Relaxed structures from a DFT study of these cases:
- bis(ethylcyclopentadienyl)ruthenium adsorbed on a full inhibitor layer of butylphosphonic acid (bound by BuPO3H2 + OH* → PC4H10O3* + H2O; 4.5 per nm²) on hydroxylated monoclinic ZrO2(-111), with 4.5 bridging OH per nm²
- the reaction [C4H10O3P]H* + Ru(EtCp)2 → [C4H10O3P]Ru(EtCp)* + EtCpH (Ru(EtCp)2 = bis(ethylcyclopentadienyl)ruthenium) at a full inhibitor layer of butylphosphonic acid (bound by BuPO3H2 + OH* → PC4H10O3* + H2O; 4.5 per nm²) on hydroxylated monoclinic ZrO2(-111), with 4.5 bridging OH per nm²
- the reaction O-H* + Ru(EtCp)2 → O-Ru(EtCp)* + EtCpH (Ru(EtCp)2 = bis(ethylcyclopentadienyl)ruthenium) at a full inhibitor layer of butylphosphonic acid (bound by BuPO3H2 + OH* → PC4H10O3* + H2O; 4.5 per nm²) on hydroxylated monoclinic ZrO2(-111), with 4.5 bridging OH per nm²
- bis(ethylcyclopentadienyl)ruthenium adsorbed on a full inhibitor layer of butylphosphonic acid (bound by BuPO3H2 + OH* → PC4H10O3* + H2O; 4.5 per nm²), less one molecule per cell, on hydroxylated monoclinic ZrO2(-111), with 4.5 bridging OH per nm²
- the reaction [C4H10O3P]H* + Ru(EtCp)2 → [C4H10O3P]Ru(EtCp)* + EtCpH (Ru(EtCp)2 = bis(ethylcyclopentadienyl)ruthenium) at a full inhibitor layer of butylphosphonic acid (bound by BuPO3H2 + OH* → PC4H10O3* + H2O; 4.5 per nm²), less one molecule per cell, on hydroxylated monoclinic ZrO2(-111), with 4.5 bridging OH per nm²
- the reaction O-H* + Ru(EtCp)2 → O-Ru(EtCp)* + EtCpH (Ru(EtCp)2 = bis(ethylcyclopentadienyl)ruthenium) at a full inhibitor layer of butylphosphonic acid (bound by BuPO3H2 + OH* → PC4H10O3* + H2O; 4.5 per nm²), less one molecule per cell, on hydroxylated monoclinic ZrO2(-111), with 4.5 bridging OH per nm²

They can include metastable forms and reference structures, such as a clean host or a free molecule. Learned potentials proposed many of the starting structures, and made any amorphous part.

A slab (C34H75O88P5RuZr36), relaxed in r2SCAN+rVV10 with the first 45 atoms held:
239
Lattice="11.9703 0 0 -4.9808 11.1149 0 0 0 35" pbc="T T F"
H 0.136 2.003 6.001
H 6.455 5.707 6.001
H 0.808 9.414 6
H 7.439 2.711 6.131
H 1.79 6.416 6.131
H -3.862 10.115 6.135
O -0.314 2.757 6.399
O 6.005 6.461 6.4
O 0.357 10.167 6.4
O 7.946 3.331 6.665
O 2.297 7.037 6.664
O -3.355 10.739 6.665
O 10.665 0.424 7.316
O 5.014 4.129 7.315
O -0.636 7.834 7.316
O 4.149 0.677 7.63
O 8.146 0.699 7.563
Zr 9.684 2.355 7.648
O -1.501 4.382 7.631
O 2.496 4.404 7.561
Zr 4.033 6.059 7.648
O -3.155 8.109 7.562
O 4.819 8.087 7.63
Zr -1.617 9.764 7.647
Zr 3.741 2.632 8.046
Zr -1.91 6.337 8.046
Zr 4.411 10.042 8.046
Zr 6.226 0.108 8.101
Zr 0.575 3.813 8.1
Zr 6.894 7.518 8.101
O 1.751 2.014 8.175
O 8.07 5.719 8.178
O 2.42 9.424 8.178
Zr 0.501 0.4 8.405
Zr 6.821 4.106 8.405
Zr 1.17 7.811 8.405
O 5.89 2.14 8.743
O 0.24 5.845 8.743
O 6.559 9.55 8.743
O -0.659 2.231 9.026
O 5.661 5.936 9.027
O 0.01 9.641 9.027
O 8.57 3.07 9.241
O 2.919 6.775 9.241
O -2.731 10.48 9.241
O 3.81 3.037 9.991
O -1.841 6.728 9.988
O 4.47 10.438 9.976
O 6.683 0.2 10.321
O 1.027 3.906 10.318
O 7.352 7.603 10.315
O 0.235 0.309 10.536
O 6.568 4.026 10.547
O 0.913 7.722 10.544
Zr 5.536 2.051 10.88
Zr -0.101 5.754 10.89
Zr 6.216 9.447 10.863
O 4.247 0.469 11.007
O -1.408 4.168 11.033
O 4.906 7.869 11.015
Zr -0.273 2.338 11.13
Zr 0.407 9.75 11.149
Zr 8.622 3.551 11.242
Zr 6.058 6.057 11.154
Zr -2.67 10.955 11.238
Zr 2.968 7.248 11.264
O 9.746 1.735 11.43
O 4.108 5.443 11.44
O -1.534 9.15 11.427
Zr 8.438 0.147 11.576
Zr 2.8 3.872 11.595
Zr -2.829 7.562 11.591
O 1.804 1.878 11.797
O 8.131 5.584 11.854
O 2.449 9.271 11.867
O 7.303 2.006 12.107
O 1.663 5.687 12.102
O -3.971 9.388 12.067
O 5.133 10.25 12.431
O 4.53 2.897 12.499
O -1.111 6.603 12.493
O -0.169 2.83 13.172
O 6.149 6.561 13.173
O 0.464 10.26 13.18
O 8.944 3.685 13.43
O -2.297 11.101 13.418
O 3.299 7.356 13.471
O 8.071 0.059 13.688
O 2.465 3.752 13.721
O -3.17 7.506 13.707
O 0.16 0.184 13.837
Zr 1.478 1.723 13.88
Zr 7.88 5.504 13.968
Zr 2.19 9.171 14.004
O 6.548 3.936 14.227
O 0.892 7.576 14.185
Zr -3.612 9.527 14.239
Zr 7.68 2.08 14.264
Zr 2.047 5.759 14.337
Zr 5.196 10.753 14.427
Zr 4.595 3.411 14.512
Zr -1.094 7.066 14.558
O 5.778 1.494 14.719
Zr -1.326 3.632 14.672
O 0.133 5.09 14.694
Zr 5.037 7.378 14.72
O 6.469 8.929 14.677
O 9.704 1.658 14.772
Zr -0.563 10.958 14.776
O 4.121 5.38 14.904
O -1.592 9.098 14.966
O 3.227 1.747 15.092
O -2.355 5.461 15.073
O 3.96 9.174 15.081
O 6.929 6.307 15.706
O 1.086 9.938 15.691
O 0.582 1.963 15.842
H 3.144 1.625 16.054
O -3.507 10.71 16.087
O 7.963 2.882 16.402
O 1.972 6.255 16.432
H 0.841 9.298 16.369
O 10.994 0.018 16.486
P 0.439 0.611 16.607
O -0.432 7.08 16.669
O 4.74 3.164 16.782
O 10.418 3.427 16.805
O 5.094 7.275 16.913
O 4.205 0.664 17.089
P 6.375 6.494 17.131
H 9.957 0.787 17.283
P 0.746 6.384 17.338
H 2.931 8.677 17.299
H 6.913 2.036 17.358
P 9.138 2.825 17.393
H 5.584 4.449 17.378
H -0.351 4.455 17.433
P 4.822 1.914 17.693
O 6.172 5.123 17.837
H 8.572 6.888 17.838
H 7.63 8.364 17.768
O 9.344 1.353 17.866
O 0.345 4.964 17.91
H 2.67 10.252 18.014
O 6.327 1.679 18.077
C 7.606 7.326 18.121
C 2.723 9.184 18.243
C 0.791 0.939 18.336
H 0.543 9.198 18.267
H 1.852 0.694 18.447
H 0.678 2.017 18.496
H 8.813 4.766 18.666
H 4.818 9.27 18.746
C 1.378 8.742 18.815
C 8.792 3.7 18.91
C 1.167 7.226 18.875
H 3.913 4.435 19.123
H 6.994 10.202 19.137
H 2.97 2.143 19.161
H 7.777 3.463 19.235
C 3.884 8.928 19.193
H 10.885 0.446 19.277
C 4.046 2.286 19.269
H 2.047 6.715 19.282
C -0.036 0.16 19.356
H 4.004 7.862 19.405
H 0.332 6.986 19.542
H -1.14 3.456 19.615
C 7.401 7.252 19.635
C 4.319 3.688 19.812
H 5.397 3.878 19.85
H 1.296 9.141 19.832
H 7.301 6.203 19.938
H 6.46 7.741 19.908
H 4.409 1.525 19.97
C 9.81 3.365 20.003
H -2.473 7.431 20.082
H -3.335 8.948 20.124
H 3.741 9.453 20.142
H 7.596 0.487 20.226
H 9.674 2.323 20.306
H -0.859 10.24 20.292
C -3.416 7.892 20.402
C 0.451 0.406 20.777
H 0.599 1.484 20.927
H -2.084 5.303 20.925
H -3.549 11.055 20.91
H 2.631 3.793 21.139
H 3.751 6.067 21.138
H 6.342 2.633 21.248
C 3.721 3.896 21.199
C 9.653 4.272 21.215
C 7.486 0.711 21.277
C -0.794 10.237 21.371
H 8.602 4.267 21.525
H 6.218 9.946 21.618
H 10.51 0.441 21.787
C 6.817 1.85 21.819
C 4.089 5.253 21.784
H 0.348 8.357 21.806
C 6.465 10.993 21.815
H 4.071 3.097 21.864
H 5.174 5.35 21.887
C 8.395 7.76 21.91
H 3.097 0.988 21.971
H -0.383 3.824 22.084
H 8.397 6.709 22.212
H 7.449 8.194 22.243
C -0.157 9.239 22.17
C 3.646 0.104 22.258
H 3.542 10.126 22.307
C -1.436 3.844 22.379
H -2.768 8.267 22.442
C 2.995 11.052 22.375
Ru 5.804 0.045 22.51
H 10.262 2.841 22.719
H 3.645 5.403 22.77
H 6.87 11.059 22.827
C 6.883 1.793 23.25
H -1.533 4.524 23.228
H 7.625 4.473 23.537
C -0.309 9.608 23.542
C 7.611 0.605 23.585
C -1.043 10.837 23.605
H 5.45 3.26 23.801
C 6.372 2.826 24.201
H 0.067 9.052 24.386
C 7.388 3.941 24.46
H 7.843 0.273 24.586
H 3.539 1.526 24.64
C 3.487 0.45 24.833
H 8.32 3.534 24.856
H 2.427 0.226 25.007
H 6.105 2.347 25.147
H 6.998 4.667 25.176
H 5.352 0.259 25.916
C 4.284 0.103 26.083
H -0.84 10.174 26.366
H 3.974 0.72 26.927

A slab (C34H75O88P5RuZr36), relaxed in r2SCAN+rVV10 with the first 45 atoms held:
239
Lattice="11.9703 0 0 -4.9808 11.1149 0 0 0 35" pbc="T T F"
H 0.136 2.003 6.001
H 6.455 5.707 6.001
H 0.808 9.414 6
H 7.439 2.711 6.131
H 1.79 6.416 6.131
H -3.862 10.115 6.135
O -0.314 2.757 6.399
O 6.005 6.461 6.4
O 0.357 10.167 6.4
O 7.946 3.331 6.665
O 2.297 7.037 6.664
O -3.355 10.739 6.665
O 10.665 0.424 7.316
O 5.014 4.129 7.315
O -0.636 7.834 7.316
O 4.149 0.677 7.63
O 8.146 0.699 7.563
Zr 9.684 2.355 7.648
O -1.501 4.382 7.631
O 2.496 4.404 7.561
Zr 4.033 6.059 7.648
O -3.155 8.109 7.562
O 4.819 8.087 7.63
Zr -1.617 9.764 7.647
Zr 3.741 2.632 8.046
Zr -1.91 6.337 8.046
Zr 4.411 10.042 8.046
Zr 6.226 0.108 8.101
Zr 0.575 3.813 8.1
Zr 6.894 7.518 8.101
O 1.751 2.014 8.175
O 8.07 5.719 8.178
O 2.42 9.424 8.178
Zr 0.501 0.4 8.405
Zr 6.821 4.106 8.405
Zr 1.17 7.811 8.405
O 5.89 2.14 8.743
O 0.24 5.845 8.743
O 6.559 9.55 8.743
O -0.659 2.231 9.026
O 5.661 5.936 9.027
O 0.01 9.641 9.027
O 8.57 3.07 9.241
O 2.919 6.775 9.241
O -2.731 10.48 9.241
O 3.814 3.041 9.986
O -1.845 6.727 9.989
O 4.468 10.436 9.978
O 6.684 0.195 10.319
O 1.026 3.907 10.315
O 7.352 7.601 10.317
O 0.234 0.308 10.537
O 6.569 4.029 10.548
O 0.914 7.725 10.539
Zr 5.543 2.048 10.877
Zr -0.106 5.752 10.884
Zr 6.215 9.449 10.864
O 4.248 0.467 11.002
O -1.409 4.17 11.031
O 4.908 7.868 11.015
Zr -0.277 2.341 11.142
Zr 0.405 9.745 11.137
Zr 6.061 6.056 11.163
Zr -2.672 10.958 11.234
Zr 8.621 3.555 11.252
Zr 2.971 7.253 11.26
O 9.747 1.735 11.433
O -1.538 9.151 11.424
O 4.11 5.444 11.45
Zr 8.439 0.149 11.58
Zr 2.798 3.869 11.58
Zr -2.835 7.561 11.596
O 1.801 1.882 11.794
O 8.129 5.585 11.872
O 2.445 9.272 11.876
O 7.308 2.004 12.097
O 1.662 5.694 12.089
O -3.97 9.387 12.069
O 5.13 10.245 12.434
O 4.521 2.879 12.487
O -1.107 6.617 12.488
O -0.174 2.837 13.181
O 6.157 6.576 13.185
O 0.46 10.249 13.174
O 8.962 3.695 13.441
O -2.294 11.109 13.406
O 3.298 7.363 13.469
O 8.069 0.064 13.695
O 2.465 3.754 13.701
O -3.175 7.504 13.716
O 0.162 0.185 13.819
Zr 1.48 1.736 13.883
Zr 7.872 5.5 13.998
Zr 2.191 9.179 14.012
O 6.537 3.925 14.145
O 0.901 7.593 14.199
Zr -3.616 9.535 14.237
Zr 7.694 2.09 14.275
Zr 2.046 5.751 14.303
Zr 5.205 10.758 14.431
Zr 4.603 3.41 14.487
Zr -1.1 7.06 14.542
O 5.787 1.458 14.713
Zr -1.324 3.629 14.723
O 0.114 5.104 14.661
Zr 5.026 7.385 14.717
O 6.477 8.928 14.692
Zr -0.578 10.966 14.718
O 9.728 1.648 14.762
O 4.122 5.375 14.893
O -1.594 9.107 14.957
O 3.236 1.778 15.095
O -2.36 5.478 15.096
O 3.951 9.186 15.083
O 0.535 2.021 15.803
O 6.836 6.227 15.762
O 1.048 9.949 15.768
O -3.486 10.787 16.047
H 3.239 1.573 16.069
H 0.666 9.196 16.246
O 8.022 2.985 16.255
O 1.978 6.128 16.388
O 11.016 0.041 16.489
P 0.444 0.666 16.583
O -0.374 7.135 16.633
O 4.958 3.134 16.726
O -1.565 3.492 16.894
O 5.056 7.393 16.909
O 4.047 0.79 17.17
P 6.262 6.513 17.166
H 6.588 0.581 17.301
H 9.947 0.853 17.262
P 0.797 6.435 17.306
P 9.072 2.869 17.362
H 5.492 4.443 17.378
H -0.366 4.576 17.587
P 4.941 1.911 17.665
O 9.296 1.387 17.818
H 7.67 8.286 17.783
O 6.378 1.293 17.931
O 5.892 5.203 17.92
H 8.469 6.726 17.897
O 0.321 5.119 18.044
H 1.982 8.279 18.121
C 7.547 7.263 18.157
C 0.834 1.043 18.287
H 1.925 0.969 18.347
H 0.569 2.093 18.443
H 3.32 4.137 18.378
H 7.784 4.441 18.507
C 1.447 7.46 18.617
C 8.477 3.674 18.842
H -0.356 8.556 19.016
H 2.215 6.868 19.123
H 7.27 10.219 19.082
C 0.175 0.162 19.343
C 4.529 2.578 19.279
H 2.402 2.967 19.3
C 3.332 3.539 19.293
H -1.866 5.03 19.273
H 11.071 0.364 19.368
H 7.878 2.917 19.356
H 5.434 3.119 19.583
C 0.396 7.999 19.584
H -0.944 2.749 19.697
C 7.33 7.236 19.671
C 9.511 4.271 19.793
H 6.445 7.826 19.936
H 4.409 1.75 19.984
H 7.122 6.208 19.986
H -2.525 7.268 20.019
H -0.127 7.16 20.06
H -3.291 8.824 20.224
H 1.557 9.708 20.185
H 2.479 5.138 20.425
H 4.236 5.119 20.434
C -3.417 7.755 20.424
H 6.708 1.04 20.48
C 10.439 3.267 20.461
C 3.348 4.477 20.497
H 8.96 4.799 20.581
H 1.803 0.017 20.742
C 0.781 0.417 20.72
C 0.998 8.897 20.664
H 0.877 1.498 20.87
H 0.097 4.613 20.942
H 9.837 2.502 20.961
H 2.79 7.747 21.135
H 0.186 9.378 21.219
C 7.187 1.362 21.391
C -0.602 3.947 21.456
C 1.904 8.148 21.634
H 6.435 3.454 21.667
H 6.74 9.876 21.662
C 3.319 3.755 21.836
C 6.934 10.937 21.841
H 10.948 0.327 21.902
H 2.439 3.11 21.91
C 8.479 7.503 21.924
H 3.456 10.706 21.943
C 7.055 2.641 22.016
H 4.2 3.126 21.981
H -0.02 3.224 22.031
H 8.469 6.431 22.137
H 1.374 7.305 22.09
C 8.11 0.595 22.164
H -1.172 4.549 22.17
H -2.635 7.938 22.444
H 7.574 7.93 22.361
H 2.246 8.803 22.437
H 3.671 0.341 22.596
H 3.282 4.464 22.667
H -4.544 11.027 22.812
C 7.889 2.674 23.179
C 8.542 1.401 23.261
H 6.556 5.151 23.302
Ru 6.388 1.1 23.41
C 4.315 0.404 23.46
H 0.308 9.501 23.535
H 8.935 4.444 23.698
H 9.256 1.111 24.018
C 0.189 10.488 23.956
C 8.104 3.842 24.089
H 3.931 2.473 24.225
C 4.453 1.534 24.323
C 6.877 4.729 24.257
H 6.043 4.153 24.661
H 7.087 5.563 24.929
H 8.433 3.471 25.064
C 0.862 10.971 25.124
C 5.389 1.196 25.346
H 2.365 9.497 25.345
C 1.789 10.172 25.985
H 8.295 0.576 26.21
H 5.699 1.843 26.152
H 1.189 9.529 26.641
C 2.73 11.014 26.836
H 3.419 10.382 27.397
H 7.158 0.505 27.557

A slab (C34H75O88P5RuZr36), relaxed in r2SCAN+rVV10 with the first 45 atoms held:
239
Lattice="11.9703 0 0 -4.9808 11.1149 0 0 0 35" pbc="T T F"
H 0.136 2.003 6.001
H 6.455 5.707 6.001
H 0.808 9.414 6
H 7.439 2.711 6.131
H 1.79 6.416 6.131
H -3.862 10.115 6.135
O -0.314 2.757 6.399
O 6.005 6.461 6.4
O 0.357 10.167 6.4
O 7.946 3.331 6.665
O 2.297 7.037 6.664
O -3.355 10.739 6.665
O 10.665 0.424 7.316
O 5.014 4.129 7.315
O -0.636 7.834 7.316
O 4.149 0.677 7.63
O 8.146 0.699 7.563
Zr 9.684 2.355 7.648
O -1.501 4.382 7.631
O 2.496 4.404 7.561
Zr 4.033 6.059 7.648
O -3.155 8.109 7.562
O 4.819 8.087 7.63
Zr -1.617 9.764 7.648
Zr 3.741 2.632 8.046
Zr -1.91 6.337 8.046
Zr 4.411 10.042 8.046
Zr 6.226 0.108 8.101
Zr 0.575 3.813 8.1
Zr 6.894 7.518 8.101
O 1.751 2.014 8.175
O 8.07 5.719 8.178
O 2.42 9.424 8.178
Zr 0.501 0.4 8.405
Zr 6.821 4.106 8.405
Zr 1.17 7.811 8.405
O 5.89 2.14 8.743
O 0.24 5.845 8.743
O 6.559 9.55 8.743
O -0.659 2.231 9.026
O 5.661 5.936 9.027
O 0.01 9.641 9.027
O 8.57 3.07 9.241
O 2.919 6.775 9.241
O -2.731 10.48 9.241
O 3.809 3.032 9.992
O -1.842 6.727 9.988
O 4.471 10.436 9.977
O 6.681 0.2 10.326
O 1.027 3.906 10.32
O 7.351 7.604 10.316
O 0.235 0.309 10.539
O 6.567 4.026 10.547
O 0.912 7.723 10.548
Zr 5.537 2.049 10.878
Zr -0.102 5.755 10.891
Zr 6.218 9.447 10.864
O 4.251 0.466 11.025
O -1.407 4.167 11.034
O 4.906 7.869 11.018
Zr -0.273 2.338 11.129
Zr 8.623 3.553 11.239
Zr 6.057 6.057 11.154
Zr 0.406 9.75 11.164
Zr -2.669 10.953 11.241
Zr 2.968 7.248 11.263
O 9.746 1.736 11.427
O 4.108 5.442 11.437
O -1.537 9.148 11.424
Zr 8.441 0.147 11.575
Zr 2.8 3.872 11.595
Zr -2.829 7.562 11.592
O 1.804 1.877 11.796
O 8.129 5.584 11.852
O 2.451 9.273 11.869
O 7.303 2.007 12.105
O 1.665 5.685 12.102
O -3.97 9.39 12.069
O 5.138 10.253 12.434
O 4.532 2.903 12.497
O -1.116 6.599 12.492
O -0.175 2.817 13.176
O 6.146 6.559 13.176
O 0.447 10.22 13.213
O 8.942 3.681 13.425
O -2.298 11.105 13.431
O 3.304 7.353 13.473
O 8.076 0.062 13.683
O 2.466 3.746 13.725
O -3.174 7.504 13.708
O 0.16 0.18 13.856
Zr 1.475 1.72 13.877
Zr 7.881 5.504 13.965
Zr 2.187 9.165 14.004
O 6.549 3.939 14.228
O 0.889 7.57 14.175
Zr -3.612 9.523 14.245
Zr 7.681 2.081 14.255
Zr 2.048 5.757 14.337
Zr 5.193 10.752 14.431
Zr 4.602 3.404 14.503
Zr -1.091 7.068 14.564
O 5.775 1.509 14.709
Zr -1.33 3.637 14.67
O 0.139 5.077 14.681
Zr 5.033 7.375 14.721
O 6.462 8.925 14.676
O 9.702 1.659 14.783
Zr -0.569 10.944 14.834
O 4.122 5.374 14.913
O -1.598 9.092 14.972
O 3.224 1.732 15.107
O -2.356 5.456 15.063
O 3.953 9.179 15.093
O 6.934 6.303 15.711
O 1.128 9.96 15.684
O 0.622 1.935 15.87
H 3.025 1.791 16.048
O -3.513 10.663 16.116
O 7.985 2.918 16.406
O 1.966 6.283 16.42
O 10.994 0.017 16.499
H 1.503 10.228 16.527
P 0.449 0.583 16.627
O -0.485 6.998 16.662
O 4.73 3.109 16.791
O -1.526 3.433 16.811
O 5.093 7.265 16.916
O 4.299 0.57 17.061
P 6.375 6.486 17.131
H 9.975 0.802 17.283
H 6.958 2.092 17.317
P 0.734 6.377 17.323
H 2.902 8.696 17.269
P 9.16 2.842 17.398
H 5.577 4.444 17.387
H -0.306 4.431 17.451
P 4.871 1.84 17.667
O 6.168 5.113 17.839
H 7.622 8.356 17.781
O 9.353 1.366 17.864
O 0.405 4.939 17.907
H 8.569 6.882 17.859
O 6.394 1.634 18.004
C 7.6 7.317 18.134
H 2.705 10.261 18.058
H 0.535 9.195 18.156
C 2.707 9.175 18.231
C 0.798 0.907 18.363
H 1.85 0.629 18.481
H 0.717 1.989 18.516
H 8.823 4.783 18.669
H 4.802 9.192 18.722
C 1.117 7.249 18.85
C 1.336 8.762 18.766
C 8.808 3.718 18.917
H 3.897 4.298 19.052
H 3.055 1.964 19.199
H 7.792 3.474 19.237
C 3.864 8.859 19.167
H 6.968 10.198 19.196
H 10.871 0.456 19.285
C 4.125 2.167 19.269
H 1.975 6.738 19.299
H 3.957 7.784 19.339
C -0.054 0.161 19.388
H 0.256 7.027 19.489
H -1.125 3.504 19.63
C 7.377 7.241 19.646
C 4.337 3.596 19.768
H 5.407 3.83 19.798
H 1.214 9.185 19.771
H 7.294 6.191 19.949
H 6.421 7.711 19.904
H 4.552 1.436 19.968
C 9.824 3.398 20.017
H -2.51 7.467 20.138
H 3.744 9.359 20.129
H 7.337 0.325 20.177
H -3.409 8.965 20.156
H 9.704 2.353 20.321
C -3.471 7.908 20.434
H -0.973 10.046 20.73
C 0.407 0.44 20.813
H 0.531 1.524 20.945
H -2.164 5.346 20.919
H 3.362 5.973 20.973
H -3.586 11.112 20.976
H 2.671 3.593 21.132
C 3.741 3.841 21.148
C 7.408 0.527 21.236
C 9.66 4.305 21.23
H 6.603 2.607 21.378
H 4.982 5.578 21.537
H 0.633 7.938 21.515
H 8.629 4.232 21.598
C 3.93 5.283 21.602
H 6.189 9.972 21.666
H 10.441 0.452 21.784
C -0.88 10.251 21.789
C 6.409 11.029 21.844
C 7.025 1.747 21.876
H 4.21 3.161 21.865
C 8.303 7.776 21.939
H 3.194 1.175 21.995
H -0.303 4.043 22.003
H 3.315 9.768 22.095
H 8.353 6.729 22.25
H 7.325 8.16 22.238
C 2.936 10.767 22.246
C -1.337 3.958 22.348
H -0.709 7.301 22.441
C 3.675 0.327 22.455
C 0.163 7.968 22.501
H -2.911 8.335 22.493
H 3.609 5.427 22.635
Ru 5.838 0.094 22.699
H 10.479 2.931 22.692
C -0.319 9.36 22.762
H 11.774 0.011 22.862
H 6.214 4.241 23.123
H -1.457 4.623 23.207
C 7.303 1.64 23.278
H 1.464 6.427 23.28
C 7.852 0.337 23.496
C 1.13 7.43 23.547
H 2.007 8.076 23.628
C 3.975 0.186 23.843
H 5.096 3.204 24.01
C -0.399 10.021 24.032
C 6.062 3.71 24.065
C 7.177 2.706 24.32
H 8.135 3.24 24.382
H 0.663 7.371 24.532
H 3.195 11.063 24.451
H 3.764 0.908 24.617
H 6.018 4.456 24.86
H -0.059 9.619 24.974
H 7.034 2.226 25.293

A slab (C20H57O88P5Zr36), relaxed in r2SCAN+rVV10 with the first 45 atoms held:
206
Lattice="11.9703 0 0 -4.9808 11.1149 0 0 0 30" pbc="T T F"
H 0.136 2.003 6.001
H 6.455 5.707 6.001
H 0.808 9.414 6
H 7.439 2.711 6.131
H 1.79 6.416 6.131
H -3.862 10.115 6.135
O -0.314 2.757 6.399
O 6.005 6.461 6.4
O 0.357 10.167 6.4
O 7.946 3.331 6.665
O 2.297 7.037 6.664
O -3.355 10.739 6.665
O 10.665 0.424 7.316
O 5.014 4.129 7.315
O -0.636 7.834 7.316
O 4.149 0.677 7.63
O 8.146 0.699 7.563
Zr 9.684 2.355 7.648
O -1.501 4.382 7.631
O 2.496 4.404 7.561
Zr 4.033 6.059 7.648
O -3.155 8.109 7.562
O 4.819 8.087 7.63
Zr -1.617 9.764 7.648
Zr 3.741 2.632 8.046
Zr -1.91 6.337 8.046
Zr 4.411 10.042 8.046
Zr 6.226 0.108 8.101
Zr 0.575 3.813 8.1
Zr 6.894 7.518 8.101
O 1.751 2.014 8.175
O 8.07 5.719 8.178
O 2.42 9.424 8.178
Zr 0.501 0.4 8.405
Zr 6.821 4.106 8.405
Zr 1.17 7.811 8.405
O 5.89 2.14 8.743
O 0.24 5.845 8.743
O 6.559 9.55 8.743
O -0.659 2.231 9.026
O 5.661 5.936 9.027
O 0.01 9.641 9.027
O 8.57 3.07 9.241
O 2.919 6.775 9.241
O -2.731 10.48 9.241
O 3.808 3.032 9.991
O -1.842 6.727 9.987
O 4.472 10.437 9.976
O 6.681 0.199 10.324
O 1.027 3.905 10.318
O 7.351 7.604 10.314
O 0.236 0.309 10.537
O 6.566 4.025 10.545
O 0.912 7.723 10.545
Zr 5.536 2.05 10.878
Zr -0.103 5.755 10.891
Zr 6.218 9.446 10.863
O 4.251 0.466 11.023
O -1.408 4.167 11.034
O 4.905 7.87 11.012
Zr -0.273 2.337 11.127
Zr 8.622 3.553 11.237
Zr 6.055 6.058 11.153
Zr 0.406 9.75 11.163
Zr -2.669 10.953 11.241
Zr 2.968 7.248 11.263
O 9.746 1.736 11.426
O 4.106 5.442 11.437
O -1.536 9.148 11.424
Zr 8.441 0.146 11.574
Zr 2.8 3.871 11.595
Zr -2.83 7.562 11.59
O 1.805 1.876 11.796
O 8.126 5.585 11.848
O 2.452 9.272 11.868
O 7.304 2.005 12.101
O 1.664 5.686 12.1
O -3.97 9.39 12.068
O 5.14 10.252 12.434
O 4.53 2.902 12.496
O -1.12 6.597 12.491
O -0.171 2.817 13.173
O 6.141 6.564 13.171
O 0.45 10.221 13.21
O 8.939 3.684 13.417
O -2.297 11.104 13.43
O 3.304 7.354 13.473
O 8.076 0.059 13.681
O 2.466 3.749 13.723
O -3.178 7.504 13.706
O 0.163 0.18 13.86
Zr 1.478 1.72 13.878
Zr 7.874 5.506 13.959
Zr 2.189 9.165 14.005
Zr 7.68 2.08 14.249
O 6.548 3.934 14.21
O 0.884 7.571 14.167
Zr -3.611 9.522 14.241
Zr 2.045 5.76 14.332
Zr 5.195 10.751 14.43
Zr 4.603 3.409 14.504
Zr -1.092 7.069 14.563
O 5.779 1.508 14.705
Zr -1.335 3.643 14.654
O 0.134 5.08 14.676
Zr 5.031 7.374 14.727
O 6.464 8.921 14.676
O 9.704 1.659 14.771
Zr -0.564 10.945 14.829
O 4.118 5.378 14.915
O -1.596 9.09 14.965
O 3.23 1.736 15.099
O -2.367 5.461 15.062
O 3.952 9.18 15.097
O 6.88 6.265 15.696
O 1.128 9.952 15.686
O 0.644 1.923 15.879
H 3.038 1.777 16.043
O -3.508 10.647 16.12
O 7.987 2.914 16.401
O 1.966 6.294 16.409
O 10.998 0.015 16.493
H 1.499 10.209 16.535
P 0.457 0.572 16.63
O -0.486 6.99 16.667
O 4.75 3.123 16.791
O -1.517 3.428 16.782
O 5.113 7.31 16.941
O 4.309 0.579 17.033
P 6.386 6.512 17.133
H 9.987 0.802 17.275
H 6.966 2.087 17.329
P 0.738 6.368 17.319
P 9.171 2.842 17.382
H -0.285 4.414 17.413
H 5.605 4.485 17.443
H 2.94 8.729 17.397
H 8.627 6.87 17.649
H 7.722 8.366 17.565
P 4.88 1.844 17.651
O 9.372 1.372 17.858
O 0.42 4.918 17.879
O 6.182 5.163 17.895
O 6.394 1.632 18.01
C 7.703 7.355 17.992
H 0.504 9.143 18.152
H 2.635 10.287 18.173
C 2.669 9.203 18.344
C 0.795 0.886 18.369
H 1.854 0.643 18.491
H 0.678 1.963 18.533
H 8.838 4.796 18.626
C 1.287 8.734 18.799
C 8.852 3.736 18.895
C 1.127 7.212 18.859
H 4.728 9.297 18.98
H 3.006 2.132 19.056
C 4.083 2.138 19.232
H 7.032 10.143 19.182
H 10.875 0.353 19.253
H 7.856 3.483 19.263
H 4.181 4.284 19.27
H 2.017 6.725 19.271
C -0.041 0.102 19.377
C 3.773 8.928 19.357
H -1.044 3.536 19.487
H 0.296 6.943 19.52
C 7.669 7.406 19.517
H 3.896 7.857 19.539
H -2.938 9.069 19.633
H -2.166 7.507 19.671
H 1.093 9.137 19.801
H 4.308 1.273 19.865
C 4.464 3.448 19.916
C 9.933 3.454 19.943
H 7.579 6.392 19.922
H 6.783 7.954 19.86
H 5.549 3.511 20.045
C -3.031 8.061 20.055
H 9.834 2.421 20.293
H 3.565 9.419 20.313
H -2.006 5.438 20.749
C 0.371 0.399 20.815
H 1.378 0.007 21.002
H 0.438 1.485 20.951
H 2.693 3.503 21.131
C 9.867 4.413 21.123
C 3.776 3.614 21.266
H 3.743 5.781 21.262
H 8.879 4.348 21.595
C -2.983 8.122 21.574
H 10.373 0.296 21.708
H -0.023 4.242 21.693
H 6.226 9.866 21.66
C 6.371 10.937 21.819
H 4.086 2.804 21.937
C 4.081 4.963 21.903
H -2.048 8.564 21.926
H -3.064 7.123 22.011
H -3.804 8.721 21.972
C -1.012 4.136 22.148
H 5.156 5.088 22.056
H -1.089 3.118 22.539
H 6.703 11.084 22.848
H 3.59 5.072 22.872
H -1.066 4.825 22.993
